Relaxed structures: Pm-3m HoRh(100) on Pnma Ba3GeO(010)

5 cells of HoRh(100) on 1 of Ba3GeO(010), with [02-1] along [001]; the film is strained by +0.5% and −0.5% in the plane and +0.1% along its normal. The learned potential PET-MAD placed the film on the substrate, for up to three pairs of terminations. DFT then relaxed up to 6 Å on each side of the interface, with the rest of the substrate held and the rest of the film rigid, and the same atoms of each slab alone.

The interface (30 Ba, 10 Ge, 20 Ho, 10 O and 20 Rh atoms), relaxed in r2SCAN+rVV10:
90
Lattice="7.5074 0 0 0 7.5859 0 0 0 53.76" pbc="T T F"
O 4.145 3.684 7.206
Ba 5.199 1.669 7.268
Ba 5.694 5.381 7.376
Ba 2.91 3.92 9.346
Ba 0.664 0.147 9.527
Ge 7.208 3.423 9.504
Ge 3.862 7.307 9.603
Ba 5.843 5.399 11.734
Ba 5.333 1.646 11.758
O 0.057 7.572 12.088
O 3.684 3.782 12.183
Ba 1.61 2.164 12.579
Ba 2.143 5.957 12.579
Ge 3.682 0.236 14.851
Ba 4.296 3.687 14.851
Ge 0.071 4.029 14.851
Ba 6.965 7.48 14.851
Ba 1.61 2.164 17.124
Ba 2.143 5.957 17.124
O 0 0 17.527
O 3.754 3.793 17.527
Ba 5.364 1.629 17.929
Ba 5.897 5.422 17.929
Ba 0.542 0.106 20.202
Ge 7.436 3.557 20.202
Ba 3.212 3.899 20.202
Ge 3.825 7.35 20.202
Ba 5.364 1.629 22.474
Ba 5.897 5.422 22.474
O 0 0 22.877
O 3.754 3.793 22.877
Ba 1.61 2.164 23.28
Ba 2.143 5.957 23.28
Ge 3.682 0.236 25.552
Ba 4.296 3.687 25.552
Ge 0.071 4.029 25.552
Ba 6.965 7.48 25.552
Ba 1.61 2.164 27.825
Ba 2.143 5.957 27.825
O 7.39 0.152 27.926
O 3.871 3.984 27.924
Ba 5.478 1.935 28.579
Ba 5.775 5.716 28.598
Ge 0.137 3.762 30.499
Ge 3.625 0.118 30.6
Ba 6.259 6.392 32.358
Ba 5.244 2.465 32.524
Ba 2.395 5.342 32.496
Ba 1.476 1.556 32.598
O 4.694 4.75 32.964
Rh 3.567 0.227 34.856
Rh 6.671 1.59 34.91
Rh 0.584 6.432 34.902
Rh 2.104 3.278 34.969
Rh 4.904 4.774 35.009
Ho 7.275 4.028 36.199
Ho 4.336 2.46 36.326
Ho 5.793 7.027 36.328
Ho 1.34 1.003 36.386
Ho 2.758 5.566 36.375
Rh 3.561 0.226 38.075
Rh 6.557 1.754 38.065
Rh 2.04 3.271 38.069
Rh 5.045 4.763 38.056
Rh 0.526 6.275 38.074
Ho 1.294 0.982 39.696
Ho 4.297 2.499 39.696
Ho 7.3 4.016 39.696
Ho 2.795 5.533 39.696
Ho 5.798 7.05 39.696
Rh 3.546 0.223 41.384
Rh 6.549 1.74 41.384
Rh 2.045 3.258 41.384
Rh 5.048 4.775 41.384
Rh 0.543 6.292 41.384
Ho 1.296 0.985 43.094
Ho 4.3 2.502 43.094
Ho 7.302 4.019 43.094
Ho 2.798 5.537 43.094
Ho 5.801 7.054 43.094
Rh 3.543 0.221 44.886
Rh 6.546 1.738 44.886
Rh 2.042 3.255 44.886
Rh 5.045 4.772 44.886
Rh 0.54 6.289 44.886
Ho 1.29 0.98 46.468
Ho 4.293 2.497 46.468
Ho 7.296 4.014 46.468
Ho 2.792 5.532 46.468
Ho 5.795 7.049 46.468

The strained slab of Pm-3m HoRh(100) alone (20 Ho and 20 Rh atoms), relaxed in r2SCAN+rVV10:
40
Lattice="7.5074 0 0 0 7.5859 0 0 0 25.6" pbc="T T F"
Rh 3.526 0.217 7.179
Rh 6.529 1.735 7.179
Rh 2.025 3.252 7.179
Rh 5.028 4.769 7.179
Rh 0.523 6.286 7.179
Ho 1.274 0.976 8.441
Ho 4.277 2.494 8.441
Ho 7.28 4.011 8.441
Ho 2.776 5.528 8.441
Ho 5.779 7.045 8.441
Rh 3.527 0.219 10.188
Rh 6.529 1.736 10.188
Rh 2.025 3.253 10.188
Rh 5.028 4.77 10.188
Rh 0.524 6.287 10.188
Ho 1.274 0.978 11.794
Ho 4.277 2.495 11.794
Ho 7.28 4.012 11.794
Ho 2.776 5.529 11.794
Ho 5.779 7.047 11.794
Rh 3.527 0.219 13.483
Rh 6.53 1.737 13.483
Rh 2.025 3.254 13.483
Rh 5.028 4.771 13.483
Rh 0.524 6.288 13.483
Ho 1.277 0.981 15.193
Ho 4.28 2.498 15.193
Ho 7.283 4.016 15.193
Ho 2.779 5.533 15.193
Ho 5.781 7.05 15.193
Rh 3.524 0.217 16.985
Rh 6.527 1.734 16.985
Rh 2.022 3.251 16.985
Rh 5.025 4.769 16.985
Rh 0.521 6.286 16.985
Ho 1.271 0.976 18.567
Ho 4.274 2.494 18.567
Ho 7.277 4.011 18.567
Ho 2.772 5.528 18.567
Ho 5.775 7.045 18.567

The interface (30 Ba, 10 Ge, 20 Ho, 10 O and 20 Rh atoms), relaxed in r2SCAN+rVV10:
90
Lattice="7.5074 0 0 0 7.5859 0 0 0 53.76" pbc="T T F"
Ba 5.199 1.669 6.721
O 4.145 3.684 6.659
Ba 5.694 5.381 6.829
Ba 2.91 3.92 8.799
Ba 0.664 0.147 8.979
Ge 7.208 3.423 8.957
Ge 3.862 7.307 9.056
Ba 5.333 1.646 11.211
Ba 5.843 5.399 11.187
O 0.057 7.572 11.541
O 3.684 3.782 11.636
Ba 1.61 2.164 12.032
Ba 2.143 5.957 12.032
Ge 3.682 0.236 14.304
Ba 4.296 3.687 14.304
Ge 0.071 4.029 14.304
Ba 6.965 7.48 14.304
Ba 1.61 2.164 16.577
Ba 2.143 5.957 16.577
O 0 0 16.979
O 3.754 3.793 16.979
Ba 5.364 1.629 17.382
Ba 5.897 5.422 17.382
Ba 0.542 0.106 19.655
Ge 7.436 3.557 19.655
Ba 3.212 3.899 19.655
Ge 3.825 7.35 19.655
Ba 5.364 1.629 21.927
Ba 5.897 5.422 21.927
O 0 0 22.33
O 3.754 3.793 22.33
Ba 1.61 2.164 22.732
Ba 2.143 5.957 22.732
Ge 3.682 0.236 25.005
Ba 4.296 3.687 25.005
Ge 0.071 4.029 25.005
Ba 6.965 7.48 25.005
Ba 1.61 2.164 27.278
Ba 2.143 5.957 27.278
O 0.074 0.011 27.807
O 3.653 3.805 27.797
Ba 5.385 1.689 28.133
Ba 5.879 5.481 28.123
Ge 3.916 7.281 30.24
Ge 7.278 3.497 30.297
Ba 2.975 4.014 30.405
Ba 0.745 0.183 30.467
Ba 5.069 1.642 32.61
Ba 6.075 5.404 32.622
O 5.41 3.634 34.281
Ho 6.818 2.923 35.825
Ho 3.991 4.329 35.779
Ho 2.37 1.339 36.031
Ho 0.942 5.947 36.02
Ho 5.44 7.422 36.135
Rh 4.622 2.111 37.54
Rh 1.652 3.636 37.503
Rh 6.198 5.148 37.54
Rh 0.177 0.619 37.608
Rh 3.143 6.655 37.576
Ho 2.398 1.369 39.341
Ho 6.907 2.885 39.272
Ho 3.902 4.39 39.258
Ho 0.907 5.908 39.344
Ho 5.404 7.43 39.371
Rh 0.145 0.605 40.973
Rh 4.65 2.122 40.973
Rh 1.647 3.64 40.973
Rh 6.151 5.157 40.973
Rh 3.148 6.674 40.973
Ho 2.398 1.364 42.661
Ho 6.902 2.881 42.661
Ho 3.899 4.398 42.661
Ho 0.896 5.915 42.661
Ho 5.401 7.433 42.661
Rh 0.145 0.609 44.303
Rh 4.649 2.126 44.303
Rh 1.647 3.643 44.303
Rh 6.151 5.16 44.303
Rh 3.148 6.677 44.303
Ho 2.396 1.371 46.085
Ho 6.9 2.889 46.085
Ho 3.897 4.406 46.085
Ho 0.894 5.923 46.085
Ho 5.399 7.44 46.085
Rh 0.144 0.615 47.416
Rh 4.648 2.132 47.416
Rh 1.645 3.649 47.416
Rh 6.15 5.166 47.416
Rh 3.147 6.684 47.416

The strained slab of Pm-3m HoRh(100) alone (20 Ho and 20 Rh atoms), relaxed in r2SCAN+rVV10:
40
Lattice="7.5074 0 0 0 7.5859 0 0 0 25.6" pbc="T T F"
Ho 4.986 0.017 7.171
Ho 1.983 1.534 7.171
Ho 6.487 3.051 7.171
Ho 3.484 4.568 7.17
Ho 0.481 6.085 7.171
Rh 7.237 0.776 8.661
Rh 4.234 2.293 8.661
Rh 1.231 3.81 8.661
Rh 5.735 5.327 8.661
Rh 2.733 6.844 8.661
Ho 4.984 0.019 10.476
Ho 1.981 1.536 10.476
Ho 6.486 3.053 10.476
Ho 3.483 4.57 10.475
Ho 0.48 6.087 10.476
Rh 7.236 0.777 12.118
Rh 4.233 2.294 12.118
Rh 1.23 3.812 12.118
Rh 5.735 5.329 12.118
Rh 2.732 6.846 12.118
Ho 4.984 0.019 13.806
Ho 1.981 1.536 13.806
Ho 6.485 3.053 13.806
Ho 3.482 4.57 13.806
Ho 0.479 6.087 13.806
Rh 7.236 0.78 15.448
Rh 4.233 2.298 15.448
Rh 1.23 3.815 15.448
Rh 5.734 5.332 15.448
Rh 2.731 6.849 15.448
Ho 4.982 0.026 17.231
Ho 1.979 1.543 17.231
Ho 6.484 3.06 17.231
Ho 3.481 4.578 17.231
Ho 0.478 6.095 17.231
Rh 7.234 0.787 18.561
Rh 4.232 2.304 18.561
Rh 1.229 3.821 18.561
Rh 5.733 5.338 18.561
Rh 2.73 6.856 18.561
